Relaxed surfaces of Lu2NiMnO6 (P21/c)

Miller indices refer to the conventional cell with roughly a = 5.1 Å, b = 5.4 Å, c = 9.0 Å, beta = 124.5°. A slab's termination, or an adsorbate's site, needn't be the most stable one. Unless it was free, the lattice is the bulk crystal's, which may come from another functional.

A (011) slab (16 Lu, 8 Mn, 8 Ni and 48 O atoms, net moment 32 μB), relaxed in r2SCAN+U:
80
Lattice="10.2925 0 0 5.0644 9.2479 0 0 0 24.0891" pbc="T T F"
Ni 4.79 5.683 8.068
O 1.048 0.036 8.209
Ni 2.205 1.513 8.302
O 5.962 0.397 8.441
O 11.739 3.128 8.389
O 3.988 4.109 8.441
O 7.301 3.055 8.578
Lu 12.479 7.963 8.599
O 6.541 5.772 8.8
O 4.335 7.341 8.824
Lu 7.569 7.697 8.759
O 9.2 4.728 8.942
O 11.995 5.827 8.864
O 9.639 7.498 8.97
Lu 5.356 2.49 9.094
Lu 9.697 2.659 9.074
O 8.699 0.571 9.219
O 3.452 0.603 9.333
Mn 2.426 4.286 9.613
Mn 7.61 4.418 9.733
Mn 5.01 8.955 9.753
Mn 10.106 9.005 9.925
Lu 10.29 5.99 10.424
O 6.518 8.027 10.537
O 11.688 8.112 10.502
O 10.792 1.296 10.595
Lu 5.2 6.12 10.745
O 11.248 4.038 10.811
O 6.007 4.067 10.839
O 5.67 1.319 10.85
O 3.342 2.968 10.865
O 8.502 3.038 10.925
O 3.173 5.55 10.947
O 8.11 5.765 11.032
O 14.359 8.322 11.326
Lu 7.747 0.932 11.354
Lu 2.584 1.004 11.462
O 9.173 8.464 11.527
Ni 10.257 2.657 12.014
Ni 12.724 7.232 11.955
Ni 5.01 2.714 12.082
Ni 7.604 7.388 12.137
Lu 12.678 4.368 12.636
O 11.157 6.156 12.571
Lu 7.519 4.439 12.726
O 5.969 6.294 12.766
O 12.223 8.858 13.06
O 6.764 2.334 13.17
O 1.633 2.404 13.234
O 9.596 4.055 13.245
O 6.866 9.066 13.154
O 4.02 1.333 13.289
O 9.262 1.306 13.255
Lu 4.837 8.498 13.337
O 4.475 4.074 13.501
O 8.645 6.513 13.594
O 13.811 6.591 13.559
Lu 10.042 8.629 13.669
Mn 10.224 5.618 14.17
Mn 5.029 5.664 14.336
Mn 7.659 0.953 14.355
Mn 2.553 1.085 14.49
O 11.815 4.769 14.765
O 6.569 4.803 14.873
Lu 5.577 2.714 15.017
Lu 9.912 2.884 14.999
O 10.698 7.123 15.126
O 6.071 0.643 15.151
O 8.338 8.789 15.238
Lu 12.767 6.923 15.339
O 5.701 7.277 15.266
O 13.791 8.849 15.291
O 7.967 2.318 15.514
Lu 7.847 6.653 15.492
O 0.991 1.269 15.66
O 3.536 2.24 15.708
O 9.302 4.977 15.656
Ni 2.775 3.854 15.783
O 3.925 5.333 15.889
Ni 5.253 8.939 16.014

A (011) slab with H added as an adsorbate (1 H, 16 Lu, 8 Mn, 8 Ni and 48 O atoms, net moment 39 μB), relaxed in r2SCAN+U with the first 22 atoms held:
81
Lattice="10.2925 0 0 5.0644 9.2479 0 0 0 24.0891" pbc="T T F"
Ni 4.819 5.723 6.741
Ni 2.181 1.437 6.937
O 6.139 9.154 6.928
O 5.967 0.426 7.202
O 11.778 3.086 7.17
O 4.009 4.166 7.238
O 7.288 3.056 7.335
Lu 12.456 7.96 7.352
O 6.55 5.762 7.551
O 11.983 5.814 7.618
O 4.286 7.308 7.62
Lu 7.613 7.648 7.579
O 9.204 4.73 7.692
O 9.702 7.503 7.706
Lu 9.717 2.661 7.836
O 8.715 0.568 7.948
Lu 5.336 2.513 7.875
O 3.448 0.618 8.081
Mn 2.427 4.296 8.372
Mn 7.617 4.409 8.487
Mn 5.006 8.929 8.499
Mn 10.115 9.018 8.674
Lu 10.303 5.994 9.189
O 10.805 1.281 9.316
O 6.479 7.977 9.282
O 11.697 8.135 9.263
Lu 5.185 6.086 9.485
O 5.656 1.332 9.632
O 11.237 4.032 9.557
O 6.019 4.057 9.621
O 3.347 2.992 9.668
O 8.507 3.036 9.669
O 3.152 5.558 9.719
O 8.13 5.774 9.763
Lu 7.743 0.939 10.098
O 14.337 8.344 10.067
Lu 2.594 0.998 10.187
O 9.173 8.463 10.259
Ni 12.729 7.244 10.716
Ni 10.242 2.656 10.756
Ni 5 2.713 10.934
Ni 7.59 7.373 10.869
O 11.184 6.156 11.319
Lu 12.664 4.363 11.39
Lu 7.538 4.47 11.476
O 5.95 6.217 11.511
O 12.217 8.879 11.828
O 6.814 8.983 11.76
O 9.269 1.307 11.999
O 3.964 1.375 12.046
O 1.554 2.41 12.011
O 6.795 2.382 11.959
O 9.613 4.087 11.981
Lu 4.826 8.493 12.07
O 8.67 6.555 12.334
O 13.824 6.593 12.318
Lu 10.016 8.721 12.447
O 4.401 4.023 12.522
Mn 10.238 5.649 12.914
Mn 7.69 0.963 13.104
Mn 2.423 1.072 13.171
Mn 5.043 5.721 13.156
O 11.855 4.765 13.525
Lu 9.996 2.935 13.749
O 6.632 4.901 13.668
O 6.104 0.696 13.927
O 10.657 7.163 13.881
Lu 5.877 2.837 13.968
O 5.771 7.368 13.97
O 8.338 8.878 14.035
O 13.804 8.864 14.046
Lu 12.736 6.96 14.073
O 8.048 2.334 14.289
Lu 7.914 6.737 14.251
Ni 3.012 3.865 14.355
O 9.332 5.003 14.397
O 1.026 1.357 14.533
O 3.954 5.502 14.7
Ni 5.261 8.988 14.826
O 4.153 2.694 15.313
H 3.792 1.811 15.465

A (011) slab with H added as an adsorbate (1 H, 16 Lu, 8 Mn, 8 Ni and 48 O atoms, net moment 41 μB), relaxed in r2SCAN+U with the first 22 atoms held:
81
Lattice="10.2925 0 0 5.0644 9.2479 0 0 0 24.0891" pbc="T T F"
Ni 4.819 5.723 6.741
Ni 2.181 1.437 6.937
O 6.139 9.154 6.928
O 5.967 0.426 7.202
O 11.778 3.086 7.17
O 4.009 4.166 7.238
O 7.288 3.056 7.335
Lu 12.456 7.96 7.352
O 6.55 5.762 7.551
O 11.983 5.814 7.618
O 4.286 7.308 7.62
Lu 7.613 7.648 7.579
O 9.204 4.73 7.692
O 9.702 7.503 7.706
Lu 9.717 2.661 7.836
O 8.715 0.568 7.948
Lu 5.336 2.513 7.875
O 3.448 0.618 8.081
Mn 2.427 4.296 8.372
Mn 7.617 4.409 8.487
Mn 5.006 8.929 8.499
Mn 10.115 9.018 8.674
Lu 10.292 5.986 9.183
O 10.809 1.288 9.31
O 6.51 8.042 9.296
O 11.699 8.115 9.273
Lu 5.167 6.115 9.497
O 5.676 1.318 9.613
O 3.341 2.969 9.631
O 11.24 4.047 9.575
O 6.011 4.072 9.608
O 8.5 3.02 9.651
O 3.13 5.557 9.742
O 8.129 5.769 9.758
Lu 7.763 0.914 10.115
O 14.355 8.326 10.095
Lu 2.574 1.001 10.195
O 9.181 8.463 10.271
Ni 10.231 2.667 10.712
Ni 12.73 7.23 10.748
Ni 5.008 2.717 10.831
Ni 7.6 7.383 10.87
Lu 2.411 4.354 11.445
O 11.11 6.175 11.403
O 5.971 6.374 11.444
Lu 7.417 4.48 11.498
O 12.215 8.847 11.848
O 6.785 2.336 11.928
O 6.92 9.053 11.919
O 9.302 1.269 11.957
O 1.597 2.369 11.955
O 9.513 4.054 11.973
O 4.06 1.35 12.069
Lu 4.892 8.421 12.128
O 4.442 4.051 12.256
O 8.57 6.471 12.347
O 13.754 6.561 12.383
Lu 10.061 8.636 12.399
Mn 10.148 5.569 12.885
Mn 7.707 1.01 13.106
Mn 2.567 1.081 13.235
Mn 4.972 5.645 13.219
O 11.65 4.583 13.517
Lu 10.168 2.724 13.573
Lu 5.45 2.662 13.715
O 6.513 4.727 13.713
O 6.129 0.642 13.934
O 10.491 7.056 13.929
O 8.426 8.87 14.006
O 13.799 8.887 14.031
Lu 12.613 7.096 14.079
O 5.764 7.317 14.078
O 8.172 2.342 14.224
Lu 7.854 6.826 14.256
O 1.023 1.106 14.378
O 3.392 2.39 14.416
H 8.401 4.284 14.406
O 9.141 4.919 14.529
Ni 2.72 4.048 14.821
Ni 5.163 8.875 14.939
O 3.496 5.682 15.054

A (011) slab with H added as an adsorbate (1 H, 16 Lu, 8 Mn, 8 Ni and 48 O atoms, net moment 41 μB), relaxed in r2SCAN+U with the first 22 atoms held:
81
Lattice="10.2925 0 0 5.0644 9.2479 0 0 0 24.0891" pbc="T T F"
Ni 4.819 5.723 6.741
Ni 2.181 1.437 6.937
O 6.139 9.154 6.928
O 5.967 0.426 7.202
O 11.778 3.086 7.17
O 4.009 4.166 7.238
O 7.288 3.056 7.335
Lu 12.456 7.96 7.352
O 6.55 5.762 7.551
O 11.983 5.814 7.618
O 4.286 7.308 7.62
Lu 7.613 7.648 7.579
O 9.204 4.73 7.692
O 9.702 7.503 7.706
Lu 9.717 2.661 7.836
O 8.715 0.568 7.948
Lu 5.336 2.513 7.875
O 3.448 0.618 8.081
Mn 2.427 4.296 8.372
Mn 7.617 4.409 8.487
Mn 5.006 8.929 8.499
Mn 10.115 9.018 8.674
Lu 10.302 5.992 9.192
O 10.81 1.281 9.321
O 6.502 8.011 9.31
O 11.707 8.156 9.259
Lu 5.188 6.095 9.487
O 5.66 1.323 9.622
O 3.335 2.97 9.645
O 11.23 4.023 9.561
O 6.011 4.06 9.605
O 8.498 3.021 9.668
O 3.172 5.533 9.7
O 8.111 5.768 9.775
Lu 7.743 0.921 10.118
O 14.364 8.349 10.087
Lu 2.582 1.003 10.191
O 9.166 8.452 10.275
Ni 10.234 2.646 10.747
Ni 12.76 7.241 10.681
Ni 4.996 2.729 10.837
Ni 7.578 7.377 10.897
O 11.228 6.179 11.254
Lu 12.651 4.373 11.404
Lu 7.482 4.447 11.502
O 5.932 6.272 11.52
O 6.768 2.327 11.938
O 12.215 8.834 11.857
O 6.888 9.066 11.896
O 9.27 1.28 11.999
O 1.583 2.395 12.009
O 9.54 4.023 12.015
O 4.034 1.352 12.064
Lu 4.856 8.491 12.115
O 4.425 4.088 12.279
O 13.806 6.588 12.294
O 8.514 6.457 12.362
Lu 10.041 8.631 12.413
Mn 10.159 5.591 12.884
Mn 7.672 0.976 13.124
Mn 5.005 5.68 13.115
Mn 2.544 1.063 13.235
O 11.725 4.653 13.612
Lu 5.473 2.675 13.727
Lu 10.093 2.791 13.678
O 6.501 4.756 13.673
O 6.083 0.646 13.925
O 10.513 7.08 13.942
Lu 12.631 6.964 13.984
O 5.755 7.302 13.989
O 8.377 8.833 13.993
O 13.75 8.819 14.055
O 8.098 2.309 14.265
Lu 7.867 6.741 14.283
O 0.977 1.107 14.37
O 3.446 2.285 14.454
Ni 2.798 3.955 14.715
O 3.85 5.512 14.677
H 8.289 4.206 14.808
O 9.028 4.841 14.81
Ni 5.149 8.85 14.894

A (011) slab with H added as an adsorbate (1 H, 16 Lu, 8 Mn, 8 Ni and 48 O atoms, net moment 41 μB), relaxed in r2SCAN+U with the first 22 atoms held:
81
Lattice="10.2925 0 0 5.0644 9.2479 0 0 0 24.0891" pbc="T T F"
Ni 4.819 5.723 6.741
Ni 2.181 1.437 6.937
O 6.139 9.154 6.928
O 5.967 0.426 7.202
O 11.778 3.086 7.17
O 4.009 4.166 7.238
O 7.288 3.056 7.335
Lu 12.456 7.96 7.352
O 6.55 5.762 7.551
O 11.983 5.814 7.618
O 4.286 7.308 7.62
Lu 7.613 7.648 7.579
O 9.204 4.73 7.692
O 9.702 7.503 7.706
Lu 9.717 2.661 7.836
O 8.715 0.568 7.948
Lu 5.336 2.513 7.875
O 3.448 0.618 8.081
Mn 2.427 4.296 8.372
Mn 7.617 4.409 8.487
Mn 5.006 8.929 8.499
Mn 10.115 9.018 8.674
Lu 10.295 5.989 9.196
O 10.808 1.283 9.311
O 6.506 8.037 9.295
O 11.705 8.132 9.274
Lu 5.172 6.108 9.502
O 5.676 1.323 9.62
O 3.337 2.963 9.628
O 11.234 4.036 9.562
O 6.011 4.066 9.613
O 8.493 3.013 9.653
O 3.134 5.557 9.736
O 8.13 5.766 9.758
Lu 7.767 0.917 10.095
O 14.356 8.336 10.107
Lu 2.569 1 10.189
O 9.169 8.47 10.273
Ni 10.223 2.648 10.713
Ni 4.995 2.726 10.815
Ni 12.73 7.237 10.751
Ni 7.593 7.374 10.871
Lu 12.65 4.368 11.422
O 11.124 6.207 11.367
O 5.982 6.343 11.447
Lu 7.449 4.472 11.504
O 9.555 4.045 11.938
O 12.185 8.89 11.856
O 6.902 9.045 11.896
O 9.249 1.273 11.977
O 6.777 2.343 11.982
O 1.57 2.366 11.974
O 4.037 1.346 12.106
Lu 4.876 8.431 12.148
O 4.383 4.05 12.235
O 8.568 6.465 12.348
O 13.767 6.582 12.387
Lu 10.006 8.593 12.413
Mn 10.151 5.574 12.923
Mn 7.647 0.981 13.083
Mn 2.493 1.017 13.244
Mn 4.97 5.616 13.206
O 11.719 4.637 13.506
Lu 10.213 2.831 13.594
Lu 5.235 2.602 13.664
O 6.484 4.64 13.723
O 6.086 0.661 13.94
O 10.512 7.084 13.933
O 8.358 8.802 14.003
O 13.747 8.876 14.042
Lu 12.616 7.035 14.1
O 5.753 7.251 14.078
O 0.923 1.046 14.315
H 7.85 3.209 14.349
Lu 7.862 6.642 14.28
O 8.217 2.304 14.38
O 9.228 4.874 14.361
O 3.256 2.345 14.463
Ni 2.704 4.046 14.87
Ni 5.132 8.8 14.935
O 3.5 5.657 15.118

A (011) slab with H added as an adsorbate (1 H, 16 Lu, 8 Mn, 8 Ni and 48 O atoms, net moment 41 μB), relaxed in r2SCAN+U with the first 22 atoms held:
81
Lattice="10.2925 0 0 5.0644 9.2479 0 0 0 24.0891" pbc="T T F"
Ni 4.819 5.723 6.741
Ni 2.181 1.437 6.937
O 6.139 9.154 6.928
O 5.967 0.426 7.202
O 11.778 3.086 7.17
O 4.009 4.166 7.238
O 7.288 3.056 7.335
Lu 12.456 7.96 7.352
O 6.55 5.762 7.551
O 11.983 5.814 7.618
O 4.286 7.308 7.62
Lu 7.613 7.648 7.579
O 9.204 4.73 7.692
O 9.702 7.503 7.706
Lu 9.717 2.661 7.836
O 8.715 0.568 7.948
Lu 5.336 2.513 7.875
O 3.448 0.618 8.081
Mn 2.427 4.296 8.372
Mn 7.617 4.409 8.487
Mn 5.006 8.929 8.499
Mn 10.115 9.018 8.674
Lu 10.299 5.995 9.191
O 10.827 1.278 9.308
O 6.506 8.002 9.311
O 11.703 8.133 9.275
Lu 5.181 6.106 9.507
O 5.653 1.317 9.616
O 3.32 2.97 9.63
O 11.228 4.032 9.555
O 6.001 4.074 9.559
O 8.506 3.017 9.669
O 3.148 5.555 9.718
O 8.127 5.769 9.763
O 14.378 8.369 10.124
Lu 7.726 0.94 10.176
Lu 2.595 0.988 10.186
O 9.176 8.451 10.276
Ni 10.247 2.626 10.722
Ni 12.759 7.245 10.723
Ni 4.994 2.764 10.793
Ni 7.606 7.356 10.893
Lu 12.639 4.347 11.384
O 11.184 6.17 11.367
Lu 7.52 4.414 11.485
O 6.003 6.21 11.523
O 6.7 2.435 11.854
O 12.232 8.821 11.901
O 6.911 9.023 11.876
O 1.595 2.354 11.989
O 9.624 4.034 11.956
O 4.046 1.348 12.081
O 9.26 1.307 12.051
O 4.374 4.114 12.236
Lu 4.865 8.529 12.194
O 8.641 6.467 12.341
O 13.877 6.63 12.302
Lu 10.067 8.615 12.432
Mn 10.207 5.575 12.922
Mn 5.051 5.652 13.101
Mn 7.679 0.943 13.213
Mn 2.529 0.992 13.226
O 11.788 4.657 13.526
Lu 5.318 2.618 13.612
Lu 10.208 2.808 13.627
O 6.52 4.662 13.666
O 10.602 7.08 13.923
O 6.046 0.674 13.972
Lu 12.718 6.958 14.015
O 5.852 7.213 13.966
O 8.375 8.774 13.994
O 13.867 8.693 14.241
O 0.948 0.998 14.281
Lu 7.933 6.63 14.266
O 9.288 4.881 14.374
O 3.335 2.26 14.457
O 8.238 2.358 14.493
H 7.92 3.277 14.499
Ni 2.809 3.964 14.726
O 3.901 5.466 14.678
Ni 5.283 8.71 14.978

A (011) slab with H added as an adsorbate (1 H, 16 Lu, 8 Mn, 8 Ni and 48 O atoms, net moment 39 μB), relaxed in r2SCAN+U with the first 22 atoms held:
81
Lattice="10.2925 0 0 5.0644 9.2479 0 0 0 24.0891" pbc="T T F"
Ni 4.819 5.723 6.741
Ni 2.181 1.437 6.937
O 6.139 9.154 6.928
O 5.967 0.426 7.202
O 11.778 3.086 7.17
O 4.009 4.166 7.238
O 7.288 3.056 7.335
Lu 12.456 7.96 7.352
O 6.55 5.762 7.551
O 11.983 5.814 7.618
O 4.286 7.308 7.62
Lu 7.613 7.648 7.579
O 9.204 4.73 7.692
O 9.702 7.503 7.706
Lu 9.717 2.661 7.836
O 8.715 0.568 7.948
Lu 5.336 2.513 7.875
O 3.448 0.618 8.081
Mn 2.427 4.296 8.372
Mn 7.617 4.409 8.487
Mn 5.006 8.929 8.499
Mn 10.115 9.018 8.674
Lu 10.295 5.991 9.188
O 10.804 1.284 9.329
O 6.499 8.012 9.307
O 11.696 8.13 9.259
Lu 5.18 6.098 9.497
O 5.664 1.317 9.618
O 3.344 2.97 9.626
O 11.243 4.037 9.581
O 6.016 4.06 9.597
O 8.508 3.035 9.672
O 3.147 5.557 9.721
O 8.118 5.77 9.771
Lu 7.756 0.935 10.106
O 14.358 8.347 10.086
Lu 2.591 0.996 10.186
O 9.158 8.445 10.245
Ni 12.732 7.247 10.712
Ni 5.004 2.72 10.838
Ni 10.245 2.656 10.765
Ni 7.584 7.376 10.899
O 11.116 6.226 11.33
Lu 12.683 4.387 11.426
Lu 7.502 4.438 11.483
O 5.965 6.28 11.5
O 12.195 8.873 11.795
O 6.752 2.347 11.932
O 6.905 9.058 11.916
O 4.015 1.327 12.032
O 9.239 1.301 11.996
O 1.618 2.399 12.007
O 9.589 4.056 11.996
Lu 4.858 8.514 12.116
O 4.466 4.091 12.25
O 13.811 6.612 12.307
Lu 10.083 8.594 12.331
O 8.598 6.523 12.376
Mn 10.222 5.622 12.929
Mn 7.632 0.96 13.117
Mn 5.014 5.692 13.111
Mn 2.506 1.16 13.201
O 11.807 4.816 13.477
O 6.55 4.782 13.649
Lu 5.491 2.71 13.75
Lu 9.933 2.878 13.758
O 6.016 0.643 13.889
O 10.63 7.145 13.89
O 5.764 7.316 13.969
O 13.737 8.824 14.038
Lu 12.722 6.877 14.088
O 8.372 8.8 14.121
O 0.925 1.176 14.337
O 7.982 2.293 14.278
Lu 7.828 6.495 14.274
O 9.311 4.934 14.428
O 3.467 2.15 14.467
Ni 2.848 3.886 14.561
O 3.964 5.47 14.657
H 8.947 9.235 14.77
Ni 5.165 8.88 14.858

A (011) slab with H added as an adsorbate (1 H, 16 Lu, 8 Mn, 8 Ni and 48 O atoms, net moment 39 μB), relaxed in r2SCAN+U with the first 22 atoms held:
81
Lattice="10.2925 0 0 5.0644 9.2479 0 0 0 24.0891" pbc="T T F"
Ni 4.819 5.723 6.741
Ni 2.181 1.437 6.937
O 6.139 9.154 6.928
O 5.967 0.426 7.202
O 11.778 3.086 7.17
O 4.009 4.166 7.238
O 7.288 3.056 7.335
Lu 12.456 7.96 7.352
O 6.55 5.762 7.551
O 11.983 5.814 7.618
O 4.286 7.308 7.62
Lu 7.613 7.648 7.579
O 9.204 4.73 7.692
O 9.702 7.503 7.706
Lu 9.717 2.661 7.836
O 8.715 0.568 7.948
Lu 5.336 2.513 7.875
O 3.448 0.618 8.081
Mn 2.427 4.296 8.372
Mn 7.617 4.409 8.487
Mn 5.006 8.929 8.499
Mn 10.115 9.018 8.674
Lu 10.3 5.997 9.188
O 10.808 1.281 9.317
O 6.477 7.973 9.281
O 11.697 8.136 9.263
Lu 5.185 6.082 9.484
O 5.654 1.334 9.634
O 11.236 4.033 9.557
O 6.017 4.054 9.623
O 3.346 2.995 9.682
O 8.508 3.036 9.67
O 3.151 5.56 9.723
O 8.131 5.772 9.763
Lu 7.743 0.941 10.091
O 14.331 8.345 10.058
Lu 2.6 0.997 10.189
O 9.173 8.461 10.258
Ni 12.728 7.248 10.718
Ni 10.244 2.656 10.757
Ni 4.995 2.708 10.945
Ni 7.589 7.371 10.87
O 11.179 6.165 11.316
Lu 12.643 4.373 11.386
Lu 7.544 4.474 11.481
O 5.944 6.206 11.509
O 12.223 8.887 11.826
O 6.815 8.982 11.757
O 9.272 1.31 11.984
O 3.964 1.369 12.047
O 1.554 2.416 12.03
O 6.787 2.395 11.972
O 9.62 4.091 11.983
Lu 4.825 8.491 12.053
O 8.664 6.556 12.339
O 13.821 6.603 12.326
Lu 10.024 8.726 12.451
O 4.355 4.027 12.598
Mn 10.242 5.658 12.917
Mn 7.712 0.969 13.101
Mn 2.417 1.06 13.174
Mn 5.045 5.739 13.175
O 11.843 4.78 13.531
O 6.629 4.904 13.679
Lu 10.023 2.955 13.755
O 6.13 0.689 13.934
O 10.663 7.169 13.881
Lu 5.907 2.829 13.996
O 5.772 7.371 13.955
O 8.336 8.872 14.039
O 13.836 8.885 14.032
Lu 12.749 6.99 14.09
O 8.074 2.337 14.287
Ni 3.085 3.886 14.291
Lu 7.914 6.734 14.258
O 9.334 5.008 14.401
O 1.07 1.39 14.566
O 3.966 5.562 14.725
Ni 5.307 9.024 14.735
O 4.155 2.641 15.291
H 3.78 1.767 15.452

A (011) slab with H added as an adsorbate (1 H, 16 Lu, 8 Mn, 8 Ni and 48 O atoms, net moment 41 μB), relaxed in r2SCAN+U with the first 22 atoms held:
81
Lattice="10.2925 0 0 5.0644 9.2479 0 0 0 24.0891" pbc="T T F"
Ni 4.819 5.723 6.741
Ni 2.181 1.437 6.937
O 6.139 9.154 6.928
O 5.967 0.426 7.202
O 11.778 3.086 7.17
O 4.009 4.166 7.238
O 7.288 3.056 7.335
Lu 12.456 7.96 7.352
O 6.55 5.762 7.551
O 11.983 5.814 7.618
O 4.286 7.308 7.62
Lu 7.613 7.648 7.579
O 9.204 4.73 7.692
O 9.702 7.503 7.706
Lu 9.717 2.661 7.836
O 8.715 0.568 7.948
Lu 5.336 2.513 7.875
O 3.448 0.618 8.081
Mn 2.427 4.296 8.372
Mn 7.617 4.409 8.487
Mn 5.006 8.929 8.499
Mn 10.115 9.018 8.674
Lu 10.3 5.997 9.189
O 10.807 1.282 9.316
O 6.477 7.973 9.279
O 11.698 8.136 9.263
Lu 5.185 6.083 9.486
O 5.656 1.334 9.635
O 11.236 4.034 9.559
O 6.016 4.054 9.625
O 3.346 2.997 9.684
O 8.507 3.034 9.67
O 3.152 5.56 9.723
O 8.129 5.772 9.761
Lu 7.744 0.939 10.092
O 14.334 8.347 10.063
Lu 2.598 0.996 10.185
O 9.172 8.457 10.255
Ni 12.732 7.248 10.715
Ni 10.244 2.653 10.756
Ni 4.996 2.708 10.944
Ni 7.585 7.37 10.867
O 11.181 6.167 11.32
Lu 12.643 4.37 11.387
Lu 7.543 4.475 11.482
O 5.948 6.201 11.513
O 6.81 8.982 11.744
O 12.218 8.882 11.832
O 9.265 1.311 11.987
O 3.961 1.37 12.039
O 1.549 2.417 12.037
O 6.784 2.398 11.976
O 9.621 4.086 11.978
Lu 4.828 8.503 12.064
O 8.658 6.543 12.33
O 13.829 6.608 12.317
Lu 10.017 8.726 12.442
O 4.358 4.037 12.612
Mn 10.234 5.649 12.913
Mn 7.698 0.969 13.102
Mn 2.42 1.055 13.173
Mn 5.048 5.752 13.179
O 11.845 4.785 13.528
Lu 10.022 2.937 13.747
O 6.628 4.912 13.691
O 6.117 0.693 13.932
O 10.631 7.166 13.885
O 5.797 7.392 13.946
Lu 5.91 2.838 14
O 8.348 8.874 14.03
O 13.815 8.879 14.037
Lu 12.721 6.995 14.058
O 8.069 2.333 14.292
Ni 3.094 3.916 14.301
Lu 7.932 6.738 14.256
O 9.333 4.992 14.395
O 1.036 1.352 14.55
O 3.961 5.602 14.729
Ni 5.265 8.986 14.83
O 4.163 2.674 15.307
H 3.788 1.801 15.47

A (011) slab with H added as an adsorbate (1 H, 16 Lu, 8 Mn, 8 Ni and 48 O atoms, net moment 41 μB), relaxed in r2SCAN+U with the first 22 atoms held:
81
Lattice="10.2925 0 0 5.0644 9.2479 0 0 0 24.0891" pbc="T T F"
Ni 4.819 5.723 6.741
Ni 2.181 1.437 6.937
O 6.139 9.154 6.928
O 5.967 0.426 7.202
O 11.778 3.086 7.17
O 4.009 4.166 7.238
O 7.288 3.056 7.335
Lu 12.456 7.96 7.352
O 6.55 5.762 7.551
O 11.983 5.814 7.618
O 4.286 7.308 7.62
Lu 7.613 7.648 7.579
O 9.204 4.73 7.692
O 9.702 7.503 7.706
Lu 9.717 2.661 7.836
O 8.715 0.568 7.948
Lu 5.336 2.513 7.875
O 3.448 0.618 8.081
Mn 2.427 4.296 8.372
Mn 7.617 4.409 8.487
Mn 5.006 8.929 8.499
Mn 10.115 9.018 8.674
Lu 10.302 5.99 9.183
O 10.804 1.271 9.324
O 6.502 8.001 9.32
O 11.702 8.126 9.264
O 11.234 4.04 9.537
Lu 5.185 6.097 9.493
O 5.67 1.317 9.617
O 3.364 2.968 9.629
O 6.018 4.061 9.604
O 8.495 3.03 9.669
O 3.155 5.555 9.712
O 8.128 5.768 9.78
Lu 7.751 0.918 10.111
O 14.362 8.344 10.09
Lu 2.571 1.013 10.246
O 9.182 8.46 10.276
Ni 10.233 2.67 10.734
Ni 12.744 7.231 10.712
Ni 5.011 2.71 10.852
Ni 7.62 7.368 10.91
O 11.161 6.158 11.339
Lu 2.38 4.341 11.385
Lu 7.507 4.416 11.464
O 5.994 6.246 11.517
O 1.577 2.406 11.832
O 12.197 8.835 11.826
O 6.778 2.313 11.911
O 9.251 1.294 12.001
O 9.578 4.068 11.991
O 6.978 9.006 11.969
O 4.078 1.365 12.139
Lu 4.927 8.523 12.086
O 4.452 4.085 12.284
O 13.867 6.632 12.29
O 8.66 6.527 12.406
Lu 10.054 8.594 12.391
Mn 10.253 5.597 12.935
Mn 7.661 0.94 13.11
Mn 5.033 5.677 13.091
Mn 2.573 1.221 13.323
O 11.844 4.708 13.505
O 6.551 4.755 13.642
Lu 9.912 2.851 13.722
Lu 5.558 2.679 13.756
O 6.069 0.595 13.932
O 10.727 7.1 13.874
Lu 12.793 6.995 14.038
O 5.773 7.291 13.992
O 13.842 8.876 14.039
O 7.961 2.304 14.262
Lu 7.846 6.461 14.303
O 0.984 1.297 14.449
O 9.347 4.913 14.44
O 8.441 8.626 14.361
O 3.594 2.322 14.62
Ni 2.801 3.95 14.709
O 3.925 5.469 14.676
Ni 5.308 8.915 14.828
H 9.089 8.983 14.981

A (011) slab (16 Lu, 8 Mn, 8 Ni and 48 O atoms, net moment 40 μB), relaxed in r2SCAN+U with the first 22 atoms held:
80
Lattice="10.2925 0 0 5.0644 9.2479 0 0 0 24.0891" pbc="T T F"
Ni 4.819 5.723 6.741
Ni 2.181 1.437 6.937
O 6.139 9.154 6.928
O 5.967 0.426 7.202
O 11.778 3.086 7.17
O 4.009 4.166 7.238
O 7.288 3.056 7.335
Lu 12.456 7.96 7.352
O 6.55 5.762 7.551
O 11.983 5.814 7.618
O 4.286 7.308 7.62
Lu 7.613 7.648 7.579
O 9.204 4.73 7.692
O 9.702 7.503 7.706
Lu 9.717 2.661 7.836
O 8.715 0.568 7.948
Lu 5.336 2.513 7.875
O 3.448 0.618 8.081
Mn 2.427 4.296 8.372
Mn 7.617 4.409 8.487
Mn 5.006 8.929 8.499
Mn 10.115 9.018 8.674
Lu 10.298 5.99 9.191
O 10.809 1.28 9.318
O 6.495 8.001 9.309
O 11.697 8.131 9.262
Lu 5.183 6.095 9.495
O 5.663 1.321 9.619
O 3.354 2.979 9.627
O 11.241 4.033 9.562
O 6.019 4.063 9.605
O 8.507 3.031 9.671
O 3.152 5.554 9.714
O 8.119 5.773 9.769
Lu 7.748 0.929 10.11
O 14.354 8.351 10.083
Lu 2.592 1.014 10.194
O 9.167 8.453 10.259
Ni 12.735 7.238 10.707
Ni 10.26 2.648 10.753
Ni 5.007 2.725 10.847
Ni 7.596 7.383 10.891
O 11.165 6.168 11.339
Lu 12.675 4.359 11.404
Lu 7.52 4.445 11.489
O 5.976 6.27 11.515
O 12.213 8.848 11.828
O 6.761 2.342 11.928
O 6.886 9.067 11.884
O 4.026 1.34 12.037
O 9.249 1.309 11.994
O 1.621 2.394 11.973
O 9.604 4.051 11.98
Lu 4.856 8.525 12.102
O 4.457 4.093 12.282
O 8.634 6.49 12.336
O 13.836 6.619 12.29
Lu 10.034 8.631 12.408
Mn 10.217 5.603 12.924
Mn 7.65 0.963 13.111
Mn 5.033 5.692 13.1
Mn 2.548 1.077 13.226
O 11.82 4.756 13.518
Lu 9.932 2.86 13.725
O 6.553 4.806 13.651
Lu 5.552 2.711 13.763
O 6.064 0.643 13.906
O 10.63 7.118 13.892
Lu 12.72 6.972 14.021
O 5.754 7.314 13.978
O 8.348 8.807 13.981
O 13.782 8.858 14.048
Lu 7.876 6.662 14.246
O 7.98 2.317 14.264
O 0.967 1.209 14.362
O 3.491 2.286 14.43
O 9.301 4.948 14.396
Ni 2.796 3.936 14.658
O 3.901 5.468 14.672
Ni 5.221 8.899 14.856
